Relaxed structures: amorphous SiO2/HfO2 with an oxide layer of 75% Ag and 25% Li

Each slab has the added oxide between SiO2 below and HfO2 above. Learned potentials melted, quenched and relaxed it. DFT then relaxed only its middle, for up to 12 steps.

A slab (Ag6Hf24Li2O100Si24), relaxed in r2SCAN:
156
Lattice="10.5 0 0 0 10.5 0 0 0 28" pbc="T T F"
O 4.412 6.795 5.157
O 7.144 5.593 5.258
O 6.762 8.245 5.296
O 9.366 8.758 5.305
O 7.743 0.365 5.49
O 1.712 7.989 5.487
O 9.973 4.476 5.739
O 1.966 5.513 5.692
Si 6.051 6.814 5.671
Si 2.872 6.86 5.877
Si 7.913 9.271 5.885
O 7.751 3.126 6.035
Si 8.308 4.665 6.061
Si 0.274 8.526 6.124
O 5.55 1.588 6.166
Si 7.18 1.645 6.365
Si 0.908 4.649 6.598
O 0.64 10.018 6.616
O 3.124 0.401 6.717
O 1.903 3.441 7.121
Si 4.538 0.977 7.284
O 5.881 6.712 7.283
O 10.245 7.582 7.324
O 8.402 5.485 7.458
O 3.268 7.054 7.455
O 7.734 9.245 7.534
Si 1.796 0.036 7.587
O 4.245 4.676 7.659
O 7.498 1.3 7.943
O 0.429 5.288 8.031
Si 4.544 6.226 8.041
Si 3.195 3.532 8.133
Si 9.655 6.299 8.109
O 5.365 10.351 8.134
O 4.045 2.17 8.242
O 1.057 1.199 8.481
Si 6.973 10.341 8.492
O 2.264 9.379 8.632
O 2.676 4.313 9.527
O 4.627 6.269 9.625
O 9.413 6.773 9.584
Li 0.685 4.489 9.76
O 10.202 3 9.906
Si 0.602 1.687 10.021
O 2.154 6.866 9.96
Si 2.385 8.51 10.021
O 7.188 10.052 10.018
Si 3.244 5.699 10.27
Ag 7.743 3.182 10.403
O 3.839 8.777 10.658
O 2.051 1.978 10.768
O 10.292 0.626 10.975
Si 8.905 6.687 11.126
O 5.766 3.833 11.238
O 1.352 8.903 11.198
O 7.756 7.802 11.287
O 8.55 5.184 11.426
Si 7.263 9.322 11.471
O 4.11 0.645 11.701
O 3.532 5.375 11.795
Si 4.293 9.567 12.016
Si 2.953 1.694 12.08
O 10.136 7.141 12.069
O 5.84 9.205 12.18
Si 4.701 4.295 12.276
O 8.203 10.28 12.323
Ag 9.746 3.513 12.42
Si 9.703 0.376 12.493
Si 0.627 8.316 12.525
O 3.736 3.02 12.777
O 10.485 9.617 13.203
O 3.453 9.159 13.323
O 2.076 1.335 13.36
Ag 7.457 4.876 13.366
O 9.709 1.607 13.506
O 1.288 4.237 13.511
O 5.26 5.059 13.623
O 1.41 7.522 13.739
Hf 2.36 2.915 14.616
O 9.29 5.552 14.56
Hf 0.821 5.676 14.751
O 5.921 10.364 14.794
Hf 2.839 8.377 15.022
O 7.635 8.126 15.17
Ag 5.203 1.774 15.404
O 4.943 7.93 15.437
Ag 10.064 0.84 15.541
Hf 4.812 5.72 15.471
O 2.824 6.379 15.464
Si 6.276 8.997 15.478
O 3.975 3.803 15.635
O 2.121 1.504 16.045
O 1.383 4.154 16.034
Hf 8.521 6.554 16.039
O 1.432 9.106 16.196
O 6.644 5.726 16.301
O 0.07 6.459 16.576
O 6.547 9.289 17.109
Hf 2.705 4.591 17.515
O 9.544 0.039 17.59
O 4.43 5.72 17.593
O 4.843 0.958 17.836
Hf 2.874 1.175 17.775
O 8.434 5.792 18.001
O 3.228 9.508 18.041
Hf 0.861 9.264 18.088
O 3.347 3.019 18.341
O 9.513 8.12 18.326
Hf 6.341 5.822 18.42
Hf 8.099 9.517 18.485
Hf 10.346 6.188 18.61
Hf 5.112 9.642 18.595
Ag 9.572 1.948 18.763
Li 5.317 2.591 18.848
O 1.194 4.66 18.822
O 1.369 0.566 18.98
O 1.353 7.562 19.034
O 6.513 4.078 19.109
O 6.553 7.837 19.084
O 6.822 0.386 19.163
O 0.013 2.427 20.699
O 5.259 2.428 20.723
O 0.012 5.926 20.699
O 5.258 5.928 20.722
O 0.011 9.426 20.699
O 5.258 9.427 20.723
O 2.541 2.42 20.909
O 7.786 2.429 20.907
O 2.54 5.922 20.906
O 7.785 5.927 20.907
O 2.541 9.423 20.909
O 7.783 9.428 20.909
Hf 1.427 0.672 21.187
Hf 6.671 0.678 21.204
Hf 1.426 4.171 21.184
Hf 6.671 4.177 21.205
Hf 1.426 7.673 21.184
Hf 6.671 7.676 21.205
Hf 4.006 2.421 22.306
Hf 9.263 2.426 22.287
Hf 4.005 5.921 22.304
Hf 9.263 5.925 22.287
Hf 4.006 9.421 22.306
Hf 9.262 9.426 22.287
O 0.054 0.676 22.655
O 2.858 0.671 22.727
O 5.301 0.675 22.679
O 8.115 0.679 22.722
O 0.057 4.173 22.655
O 2.858 4.172 22.722
O 5.302 4.175 22.68
O 8.117 4.178 22.723
O 0.055 7.677 22.654
O 2.858 7.671 22.723
O 5.302 7.673 22.68
O 8.116 7.676 22.721

A slab (Ag6Hf24Li2O100Si24), relaxed in r2SCAN:
156
Lattice="10.5 0 0 0 10.5 0 0 0 28" pbc="T T F"
O 4.008 6.889 5.171
O 0.987 2.714 5.309
O 1.86 5.415 5.297
O 1.375 8.033 5.355
O 0.278 0.039 5.501
O 5.607 4.732 5.541
O 6.736 7.254 5.555
O 9.162 8.438 5.709
Si 2.464 6.873 5.767
O 5.872 1.86 5.892
Si 0.933 4.253 5.93
Si 5.41 6.345 5.865
O 9.908 4.815 6.036
Si 0.179 8.973 6.008
Si 1.073 1.298 6.16
O 6.916 9.828 6.154
Si 7.649 8.38 6.346
O 2.594 0.757 6.381
Si 6.163 3.413 6.358
O 7.766 3.491 6.377
Si 6.219 0.589 6.889
Si 8.824 4.387 7.176
O 2.664 7.051 7.387
O 1.383 4.031 7.46
O 5.21 6.527 7.463
O 4.829 0.07 7.585
O 0.377 8.959 7.606
O 0.527 1.597 7.69
Si 3.307 0.58 7.836
O 5.564 3.476 7.859
O 8.032 5.595 7.856
O 7.292 1.156 8.001
O 7.77 8.082 7.957
Si 3.836 6.4 8.314
Si 0.557 3.048 8.439
O 9.531 3.603 8.417
O 3.46 4.846 8.437
O 3.392 2.081 8.459
Si 4.21 3.451 8.723
O 2.446 10.055 8.799
Si 8.037 6.798 8.923
Si 1.127 9.161 9.015
Si 7.568 0.961 9.565
O 9.457 6.855 9.62
O 4.035 7.268 9.63
O 1.329 7.782 9.803
Ag 5.668 8.728 9.776
O 1.153 3.011 9.898
O 9.008 1.647 9.976
O 6.893 6.567 10.043
O 0.228 10.073 9.996
O 8.045 10.012 10.233
O 4.413 3.488 10.331
Li 8.947 3.643 10.338
O 6.364 1.529 10.447
Si 9.502 0.209 10.724
Si 0.189 6.98 10.683
O 7.119 4.048 10.817
O 0.746 5.45 10.827
Si 1.124 3.948 11.234
Si 6.683 5.581 11.374
Si 6.579 2.683 11.588
O 5.085 5.46 11.684
Ag 3.648 7.447 11.745
O 10.265 3.341 11.943
O 2.526 3.853 11.96
Si 4.199 4.049 12.023
O 10.281 7.72 12.013
O 9.846 0.669 12.224
O 7.857 2.307 12.51
O 5.284 2.843 12.504
O 7.606 6.003 12.556
Si 9.444 2.175 12.752
Ag 1.396 7.771 13.276
O 4.024 4.506 13.714
O 3.359 7.65 13.993
O 9.829 2.409 14.269
Ag 7.837 5.812 14.593
Ag 4.196 2.377 14.887
O 5.295 0.195 14.982
Hf 4.114 5.942 15.05
O 5.574 7.397 15.237
Hf 4.342 9.071 15.234
O 8.029 0.757 15.367
Si 9.118 1.867 15.627
O 2.726 5.88 16.405
O 8.421 3.031 16.52
O 2.847 9.401 16.527
O 10.413 1.635 16.611
O 2.799 1.821 16.676
Ag 1.442 3.917 16.73
Hf 6.614 0.285 16.809
O 5.265 5.393 16.77
O 7.922 5.703 16.75
O 7.797 8.994 16.831
O 5.702 2.236 16.91
O 5.336 9.085 17.016
O 0.22 9.229 16.975
Hf 6.655 7.378 17.216
Hf 1.466 0.334 17.255
Hf 6.697 3.958 17.344
Li 1.428 7.633 17.381
O 8.142 0.628 18.188
Hf 4.035 2.132 18.34
Hf 9.266 9.164 18.291
Hf 9.351 2.275 18.442
Hf 3.826 5.631 18.382
O 2.952 3.868 18.523
Hf 9.278 5.706 18.491
Hf 3.916 9.135 18.495
O 2.886 7.437 18.576
O 0.062 3.982 18.71
O 8.08 7.372 18.691
O 2.8 0.345 18.769
O 5.382 0.404 18.759
O 8.032 3.93 18.819
O 0.073 7.246 18.752
O 5.404 7.279 18.807
O 0.13 0.514 18.88
O 5.398 3.911 18.884
O 4.232 2.144 20.507
O 9.483 2.147 20.496
O 4.232 5.643 20.507
O 9.486 5.649 20.493
O 4.228 9.151 20.508
O 9.482 9.158 20.493
O 1.514 2.148 20.698
O 6.76 2.146 20.701
O 1.514 5.646 20.695
O 6.76 5.649 20.693
O 6.758 9.148 20.694
O 1.511 9.15 20.7
Hf 0.398 0.4 20.98
Hf 5.644 0.397 20.99
Hf 0.399 3.896 20.978
Hf 5.647 3.896 20.987
Hf 0.401 7.398 20.976
Hf 5.646 7.397 20.988
Hf 2.984 2.145 22.093
Hf 8.238 2.146 22.083
Hf 2.983 5.643 22.091
Hf 8.236 5.649 22.078
Hf 2.982 9.147 22.094
Hf 8.235 9.149 22.079
O 9.531 3.899 22.449
O 9.533 7.401 22.446
O 1.836 0.398 22.514
O 4.28 0.396 22.468
O 7.09 0.395 22.512
O 9.531 0.4 22.456
O 1.836 3.897 22.514
O 4.28 3.893 22.463
O 7.091 3.901 22.509
O 1.838 7.395 22.509
O 4.281 7.396 22.463
O 7.092 7.399 22.507

A slab (Ag6Hf24Li2O100Si24), relaxed in r2SCAN:
156
Lattice="10.5 0 0 0 10.5 0 0 0 28" pbc="T T F"
O 7.545 0.778 5.095
O 10.329 0.141 5.211
O 1.851 8.677 5.322
O 4.796 1.503 5.438
O 2.401 5.958 5.54
O 2.276 0.732 5.588
O 6.737 3.185 5.607
Si 8.825 0.057 5.823
O 4.416 7.71 5.824
O 8.548 8.969 5.818
Si 6.364 1.635 5.852
Si 1.202 10.078 5.916
O 6.147 5.694 6.018
Si 2.773 7.508 5.976
O 2.776 3.269 6.098
Si 3.366 1.736 6.205
Si 2.027 4.667 6.508
O 0.393 4.509 6.554
Si 6.69 4.343 6.719
O 9.346 6.672 6.759
Si 5.548 6.995 6.78
Si 8.456 7.984 7.084
O 8.212 4.478 7.262
O 6.854 7.806 7.292
O 8.913 0.657 7.355
O 6.475 1.238 7.434
Si 9.656 5.201 7.37
O 0.888 9.844 7.506
O 2.497 7.604 7.575
O 3.584 1.217 7.721
O 5.593 3.934 7.861
O 2.55 5.073 7.996
O 4.798 6.534 8.14
Si 7.773 1.135 8.417
O 9.142 8.653 8.388
Si 3.217 6.475 8.486
Si 0.05 9.358 8.809
O 10.115 5.268 8.917
O 8.292 2.531 9.056
Si 3.903 0.9 9.269
O 0.709 7.992 9.329
Si 5.326 3.454 9.418
Ag 5.89 8.951 9.405
O 5.247 1.855 9.617
O 4.023 9.89 9.64
O 7.648 0.153 9.751
O 0.196 10.472 9.949
O 2.69 1.689 10.014
O 3.961 4.037 10.089
O 2.834 6.824 10.056
O 1.259 3.822 10.326
O 6.606 3.951 10.363
Si 0.049 4.863 10.404
Si 8.07 3.17 10.531
Si 1.398 7.433 10.642
Si 2.672 3.152 10.665
O 9.201 4.194 11.025
O 0.541 6.166 11.221
Si 7.878 0.337 11.431
Si 0.374 10.103 11.549
O 8.015 1.964 11.606
O 1.171 8.661 11.708
O 9.254 10.089 11.917
O 6.535 10.323 12.166
O 1.272 0.68 12.328
O 2.774 2.92 12.259
Ag 6.197 4.151 12.551
O 3.983 0.634 12.767
Si 2.587 1.438 12.982
Si 5.472 0.283 13.392
O 6.104 1.542 14.148
O 5.196 9.434 14.279
O 2.243 1.796 14.503
O 6.843 4.244 14.491
Ag 5.181 5.765 14.538
O 8.658 0.71 14.575
O 9.879 3.407 14.668
Hf 8.035 2.576 14.903
Ag 4.569 3.114 15.015
Hf 1.219 3.416 15.346
O 2.715 4.744 15.264
O 3.759 7.347 15.404
Ag 7.919 9.38 15.436
Si 4.799 8.582 15.621
Ag 10.326 0.246 15.75
O 6.185 7.883 16.167
O 7.832 2.507 16.82
O 4.353 9.668 16.801
O 8.904 7.935 16.93
O 1.501 2.303 16.966
O 0.824 4.774 16.967
O 4.828 4.802 17.042
Hf 2.92 5.919 16.965
O 4.583 1.965 17.122
O 1.358 10.124 17.054
O 8.139 5.33 17.259
Hf 2.932 0.906 17.506
Li 6.349 1.323 17.506
Hf 6.269 6.183 17.491
O 1.411 7.272 17.488
Hf 9.998 6.3 17.607
O 4.279 7.128 18.044
Hf 8.106 3.645 18.534
Hf 4.703 3.395 18.634
Hf 1.041 8.945 18.602
Hf 1.068 3.44 18.664
Hf 8.304 8.752 18.66
Hf 4.946 8.864 18.664
O 9.791 2.503 18.762
O 2.844 4.831 18.837
Li 8.649 1.082 18.949
O 6.641 7.609 18.88
O 6.628 10.148 18.887
O 2.881 2.206 19.048
O 6.483 2.478 18.974
O 6.35 4.954 19.125
O 9.983 4.962 19.137
O 3.005 9.895 19.058
O 9.844 10.146 19.054
O 9.949 7.591 19.158
O 1.206 3.739 20.758
O 4.707 3.739 20.755
O 8.209 3.741 20.753
O 1.199 8.99 20.75
O 4.708 8.989 20.75
O 8.218 8.991 20.75
O 1.206 1.018 20.945
O 4.707 1.014 20.946
O 8.209 1.017 20.942
O 1.204 6.265 20.946
O 4.705 6.264 20.947
O 8.207 6.267 20.942
Hf 2.953 5.15 21.24
Hf 9.954 5.148 21.238
Hf 6.457 5.151 21.237
Hf 2.954 10.403 21.233
Hf 6.46 10.402 21.232
Hf 9.957 10.398 21.235
Hf 1.206 2.483 22.34
Hf 4.707 2.486 22.337
Hf 8.209 2.484 22.335
Hf 1.203 7.737 22.334
Hf 4.707 7.736 22.334
Hf 8.208 7.736 22.333
O 2.957 3.779 22.713
O 6.458 3.778 22.708
O 9.953 3.776 22.712
O 2.953 9.03 22.702
O 6.459 9.029 22.702
O 9.957 9.028 22.713
O 2.956 1.337 22.761
O 6.458 1.337 22.76
O 9.957 1.333 22.763
O 2.955 6.59 22.762
O 6.457 6.589 22.761
O 9.954 6.585 22.762

A slab (Ag6Hf24Li2O100Si24), relaxed in r2SCAN:
156
Lattice="10.5 0 0 0 10.5 0 0 0 28" pbc="T T F"
O 3.939 5.173 5.129
O 6.318 6.711 5.106
O 8.316 8.392 5.284
O 9.181 1.003 5.426
O 1.421 1.264 5.36
O 1.202 4.577 5.424
O 3.978 0.631 5.561
O 8.992 4.563 5.622
O 10.44 6.802 5.632
O 5.67 9.144 5.593
O 0.269 9.429 5.561
O 6.534 1.057 5.785
Si 5.37 5.598 5.798
Si 0.126 0.5 5.943
Si 6.825 8.054 5.867
O 6.305 4.277 5.954
Si 2.709 4.539 6.017
Si 9.786 8.22 5.991
Si 10.389 5.257 6.105
Si 5.329 0.082 6.235
Si 2.78 1.459 6.229
O 3.137 3.019 6.314
Si 7.97 1.132 6.507
Si 7.769 4.099 6.612
O 8.038 2.604 7.143
O 4.993 6.322 7.198
O 2.613 5.385 7.401
O 7.034 8.044 7.496
O 0.086 0.824 7.556
O 9.595 8.329 7.606
O 8.042 10.459 7.619
O 2.591 0.856 7.73
O 10.423 5.112 7.74
O 5.168 0.045 7.858
O 7.86 4.992 7.962
Si 3.793 6.082 8.241
Si 8.206 8.943 8.185
Si 1.27 0.757 8.657
Si 9.235 4.966 8.832
O 3.312 7.512 8.97
O 1.521 9.7 9.126
Si 4.932 0.65 9.343
O 4.343 2.19 9.441
O 4.133 4.933 9.424
O 9.336 3.609 9.711
Si 2.804 8.891 9.75
O 0.942 1.797 9.773
O 9.332 6.21 9.85
O 8.197 8.948 9.773
O 3.988 9.993 9.981
O 6.325 0.729 10.162
Si 4.014 3.546 10.312
O 2.557 3.299 11.012
Si 1.396 2.204 11.268
Si 9.165 3.357 11.308
O 2.248 8.644 11.262
Si 8.748 9.071 11.288
O 10.242 9.697 11.323
Si 9.561 6.209 11.478
Si 6.988 0.994 11.62
O 8.065 2.212 11.55
O 5.018 3.673 11.604
O 8.721 4.812 11.934
O 8.757 7.578 11.938
O 1.784 0.774 11.99
O 0.088 2.869 11.955
O 0.544 6.07 11.957
Si 1.214 9.683 12.009
O 7.742 10.108 12.043
Ag 6.319 5.616 12.267
O 5.851 1.414 12.686
Si 5.045 2.809 13.091
Ag 2.136 6.301 13.327
O 1.187 9.257 13.526
O 3.608 2.484 13.679
Li 2.767 0.858 13.873
O 5.914 3.731 14.065
O 7.043 6.462 14.189
Ag 10.286 5.14 14.32
Ag 7.75 8.388 14.582
Ag 8.399 1.781 14.716
O 8.666 3.838 15.046
O 3.159 7.092 15.097
O 0.093 7.214 15.225
O 8.483 10.239 15.223
Hf 7.037 4.897 15.29
Hf 1.698 8.515 15.298
O 2.854 10.27 15.382
Ag 3.334 3.143 15.823
O 5.393 5.277 16.627
O 4.997 1.531 16.795
O 5.322 8.786 16.817
O 0.29 9.074 16.802
O 10.208 1.627 16.928
Hf 4.184 6.929 16.863
Li 9.307 3.538 16.969
O 0.087 5.177 16.954
Hf 9.628 6.954 16.961
Hf 3.942 10.366 17.022
Hf 9.16 10.407 17.024
O 7.907 5.854 17.074
O 2.781 8.464 17.293
O 2.221 3.267 17.735
O 7.388 3.35 17.709
O 8.346 8.459 17.717
O 2.984 5.998 18.041
O 7.519 0.328 18.117
O 2.403 0.284 18.296
Hf 6.184 1.871 18.338
Hf 1.005 1.837 18.398
Hf 1.349 4.983 18.407
Hf 6.442 5.055 18.38
Hf 6.54 8.918 18.434
Hf 1.309 8.995 18.548
O 5.565 7.019 18.782
O 0.232 7.111 18.776
O 5.142 10.434 18.943
O 10.47 3.48 19.038
O 5.193 3.566 19.002
O 10.41 10.455 18.974
O 1.186 1.753 20.58
O 6.436 1.754 20.582
O 1.186 5.263 20.578
O 6.436 5.259 20.582
O 1.188 8.76 20.579
O 6.437 8.76 20.582
O 3.909 1.763 20.775
O 9.158 1.764 20.775
O 3.909 5.263 20.776
O 9.157 5.263 20.774
O 3.909 8.762 20.775
O 9.16 8.761 20.775
Hf 5.024 0.013 21.065
Hf 10.274 0.013 21.063
Hf 5.023 3.513 21.068
Hf 10.272 3.514 21.065
Hf 5.024 7.014 21.065
Hf 10.274 7.013 21.063
Hf 2.438 1.76 22.164
Hf 7.689 1.76 22.166
Hf 2.438 5.262 22.164
Hf 7.689 5.262 22.166
Hf 2.438 8.761 22.164
Hf 7.69 8.761 22.165
O 1.145 0.012 22.536
O 6.396 0.013 22.538
O 1.146 3.514 22.534
O 6.396 3.512 22.54
O 1.145 7.014 22.536
O 6.396 7.016 22.538
O 3.586 0.012 22.588
O 8.837 0.011 22.588
O 3.586 3.512 22.592
O 8.837 3.513 22.592
O 3.586 7.012 22.59
O 8.838 7.01 22.59

A slab (Ag6Hf24Li2O100Si24), relaxed in r2SCAN:
156
Lattice="10.5 0 0 0 10.5 0 0 0 28" pbc="T T F"
O 1.486 5.811 5.012
O 1.448 0.438 5.305
O 2.027 2.975 5.268
O 0.643 8.482 5.368
O 9.312 0.175 5.686
O 3.98 1.221 5.683
Si 1.259 4.335 5.725
O 6.756 0.891 5.848
O 10.128 4.132 5.765
Si 1.515 7.2 5.921
O 5.111 9.277 5.929
Si 0.287 9.986 5.928
Si 2.407 1.551 6.001
O 3.102 7.544 6.135
Si 5.26 0.381 6.254
Si 8.188 0.898 6.661
Si 4.492 8.036 6.813
O 7.865 5.227 6.941
O 8.543 2.497 6.987
Si 9.067 4.085 7.02
O 5.612 6.841 7.008
O 1.867 4.511 7.228
O 0.76 6.857 7.327
O 2.063 1.444 7.632
O 0.387 9.993 7.551
Si 6.961 6.324 7.807
O 5.217 0.581 7.854
O 8.077 10.421 8.006
Si 0.943 5.465 8.148
O 7.754 7.709 8.24
O 10.018 4.666 8.271
O 4.125 8.691 8.269
Si 0.948 0.635 8.552
Si 7.734 9.159 8.973
Si 4.861 9.972 8.962
O 10.373 1.704 9.096
O 6.677 5.431 9.151
O 1.798 5.821 9.446
O 6.255 9.425 9.603
O 8.339 3.284 9.806
O 1.482 10.235 9.797
O 4.021 0.332 10.079
O 8.84 9.024 10.144
Si 9.733 2.601 10.299
Si 7.225 4.396 10.285
O 5.957 3.495 10.778
O 0.283 3.746 10.763
Si 1.504 6.481 10.875
O 10.427 6.892 10.884
O 2.292 7.917 11.089
Si 1.644 9.427 11.19
O 2.454 2.481 11.284
Si 9.556 8.208 11.337
Si 3.402 1.139 11.369
O 7.951 5.218 11.469
O 9.58 1.63 11.59
Si 1.464 3.678 11.884
O 1.968 5.289 11.912
O 0.206 9.226 11.915
Si 5.903 2.608 12.138
O 2.539 10.436 12.128
O 7.127 1.583 12.226
O 4.63 1.615 12.268
O 8.514 7.686 12.428
Si 7.767 6.23 12.742
Si 8.595 1.502 12.9
O 6.218 6.455 12.946
O 0.858 3.385 13.346
O 5.931 3.649 13.348
O 8.793 0.093 13.632
Ag 0.555 0.399 13.993
O 8.812 2.702 13.963
O 8.719 5.669 13.967
Ag 5.473 7.753 14.242
O 3.432 3.666 14.328
Ag 2.937 5.95 14.332
Ag 6.935 10.085 14.501
Hf 9.935 4.219 14.573
Si 4.993 3.729 14.661
Li 10.194 7.295 14.794
Ag 3.023 9.198 14.862
O 0.8 5.716 15.118
O 0.832 8.949 15.076
Ag 2.566 1.915 15.327
O 5.389 5.114 15.451
O 5.373 2.42 15.576
O 5.121 9.309 15.587
O 9.936 4.068 16.624
O 1.792 0.37 16.98
O 10.048 7.284 16.965
O 7.354 7.391 16.987
Hf 0.792 8.947 17.022
O 7.392 3.849 17.053
O 2.05 3.873 17.099
Hf 0.849 5.558 17.135
O 2.129 7.37 17.067
Hf 6.224 5.582 17.176
O 6.907 0.391 17.27
Hf 6.032 2.318 17.405
Hf 5.987 8.94 17.366
Li 0.803 2.242 17.528
O 4.956 7.057 17.782
O 5.044 4.199 18.087
O 4.278 1.814 18.224
O 9.66 9.421 18.201
O 9.641 1.983 18.361
O 4.346 9.394 18.442
Hf 8.792 3.844 18.502
Hf 8.703 7.332 18.524
Hf 2.945 0.392 18.62
Hf 3.21 3.7 18.637
Hf 8.433 0.435 18.665
Hf 3.267 7.508 18.673
O 9.941 5.541 18.751
O 2.325 5.634 19.04
O 7.383 5.67 19.016
O 7.266 9.024 19.108
O 1.88 9.079 19.073
O 1.94 2.117 19.18
O 7.226 2.208 19.152
O 8.45 0.377 20.748
O 3.203 0.368 20.76
O 3.207 3.87 20.758
O 8.452 3.875 20.752
O 3.207 7.363 20.763
O 8.454 7.372 20.753
O 0.676 0.363 20.944
O 0.676 3.862 20.946
O 5.922 0.378 20.952
O 5.925 3.88 20.957
O 0.68 7.362 20.951
O 5.925 7.375 20.956
Hf 1.793 2.115 21.238
Hf 7.038 2.127 21.237
Hf 1.795 5.611 21.241
Hf 7.04 5.626 21.241
Hf 1.793 9.114 21.243
Hf 7.037 9.127 21.235
Hf 4.454 0.373 22.346
Hf 9.703 0.365 22.332
Hf 4.454 3.873 22.348
Hf 9.704 3.863 22.336
Hf 9.705 7.364 22.337
Hf 4.456 7.37 22.35
O 3.16 2.122 22.715
O 8.41 2.123 22.709
O 3.157 5.614 22.723
O 8.408 5.621 22.714
O 3.157 9.12 22.722
O 8.407 9.127 22.706
O 0.352 2.112 22.759
O 5.603 2.124 22.768
O 0.349 5.61 22.76
O 5.602 5.626 22.774
O 0.348 9.113 22.76
O 5.6 9.124 22.765

A slab (Ag6Hf24Li2O100Si24), relaxed in r2SCAN:
156
Lattice="10.5 0 0 0 10.5 0 0 0 28" pbc="T T F"
O 3.78 10.468 5.235
O 1.109 0.936 5.313
O 9.047 0.356 5.524
O 6.567 9.819 5.493
O 8.426 7.992 5.652
Si 2.573 0.771 5.994
Si 8.095 9.594 6.026
Si 10.237 1.318 6.148
O 10.096 2.97 6.159
O 6.473 6.124 6.15
Si 5.128 10.182 6.159
O 3.135 2.263 6.333
O 8.878 5.301 6.397
Si 7.968 6.648 6.507
O 5.051 3.951 6.678
O 5.435 1.147 6.84
O 4.681 8.892 7.044
Si 4.541 2.48 7.129
Si 9.962 4.317 7.121
Si 5.628 5.337 7.301
O 0.673 5.413 7.4
O 2.347 10.496 7.43
O 8.275 9.634 7.638
O 10.433 0.871 7.703
O 2.32 7.533 7.819
O 4.578 6.407 7.909
O 7.896 7.128 8.076
Si 3.906 7.888 8.057
Si 0.96 6.769 8.294
O 10.276 7.886 8.282
Si 1.273 0.52 8.534
O 6.603 4.826 8.499
O 9.624 3.639 8.568
Si 8.754 8.41 8.59
O 4.354 2.448 8.735
O 1.83 1.962 9.062
Ag 7.017 0.323 9.485
O 4.204 8.356 9.585
Si 3.15 2.573 9.799
O 1.233 6.162 9.79
O 2.957 4.181 9.866
O 0.982 10.212 9.869
Si 8.956 3.736 10.038
Si 6.539 5.128 10.117
O 8.566 8.909 10.091
O 7.938 2.47 10.32
O 8.136 5.094 10.413
O 5.877 6.533 10.579
Si 2.269 5.339 10.739
O 5.844 3.867 10.893
Si 4.572 7.456 10.928
O 3.5 1.768 11.127
O 10.119 3.68 11.085
O 3.359 6.432 11.264
O 6.01 1.079 11.404
Si 1.018 0.204 11.464
Si 6.694 2.557 11.455
Si 9.274 8.751 11.606
O 10.176 7.469 11.731
O 1.021 1.765 11.939
O 10.066 10.16 11.946
O 2.294 9.949 12.049
Hf 4.214 0.129 12.135
O 1.716 4.548 12.055
O 4.748 8.569 12.096
Si 0.63 3.326 12.264
O 8.011 8.83 12.584
O 7.226 2.907 12.929
Ag 1.437 7.618 12.88
Ag 8.965 1.5 13.526
O 0.02 3.414 13.74
Ag 10.082 5.815 13.76
O 4.164 0.001 14.028
Ag 5.476 3.624 14.056
Si 8.017 8.821 14.211
O 2.786 7.169 14.459
Hf 4.609 8.497 14.592
O 6.481 8.85 14.581
Ag 8.191 4.009 14.735
O 3.508 4.291 14.686
O 5.071 6.534 14.819
O 8.752 7.489 14.777
O 8.659 10.193 14.824
Li 0.996 2.42 15.116
Si 3.616 5.866 15.118
Li 1.591 7.671 15.774
O 0.39 6.138 16.303
O 2.016 9.442 16.327
O 10.361 1.687 16.384
O 2.397 2.007 16.4
O 5.528 4.597 16.523
O 4.673 9.087 16.505
O 4.911 1.846 16.564
O 3.043 5.68 16.659
Hf 8.963 0.303 16.776
Hf 3.678 3.626 16.842
O 8.341 4.967 16.775
Hf 9.126 7.01 16.761
Hf 3.433 0.274 16.866
O 7.913 2.252 16.931
O 9.843 8.925 16.861
O 7.23 7.311 17.576
Si 8.466 3.612 17.677
O 7.199 10.453 17.762
Hf 6.133 1.875 18.119
Hf 0.959 2.026 18.052
O 1.992 3.818 18.122
Hf 6.184 5.518 18.076
Hf 1.302 5.796 18.091
Hf 5.901 8.826 18.104
Hf 0.992 9.141 18.109
O 2.102 7.525 18.346
O 2.135 0.355 18.431
O 9.875 3.515 18.462
O 4.777 0.174 18.566
O 10.035 0.317 18.567
O 4.693 3.529 18.623
O 10.017 6.971 18.595
O 4.931 7.088 18.61
O 7.236 3.753 18.717
O 0.682 1.925 20.226
O 5.935 1.925 20.231
O 0.685 5.421 20.224
O 5.934 5.427 20.232
O 0.684 8.922 20.226
O 5.937 8.922 20.23
O 3.409 1.928 20.428
O 8.655 1.926 20.419
O 3.407 5.429 20.426
O 8.657 5.429 20.419
O 3.407 8.93 20.428
O 8.659 8.926 20.42
Hf 4.523 0.178 20.719
Hf 9.772 0.178 20.708
Hf 4.523 3.679 20.716
Hf 9.771 3.677 20.706
Hf 4.521 7.18 20.718
Hf 9.773 7.177 20.707
Hf 1.936 1.927 21.812
Hf 7.189 1.925 21.814
Hf 1.935 5.425 21.812
Hf 7.19 5.427 21.813
Hf 1.934 8.926 21.813
Hf 7.191 8.924 21.814
O 0.643 0.176 22.181
O 3.083 0.178 22.243
O 5.897 0.176 22.188
O 8.338 0.176 22.235
O 0.642 3.677 22.18
O 3.083 3.677 22.24
O 5.896 3.679 22.189
O 8.336 3.677 22.232
O 0.641 7.177 22.181
O 3.081 7.177 22.241
O 5.895 7.182 22.188
O 8.338 7.175 22.237
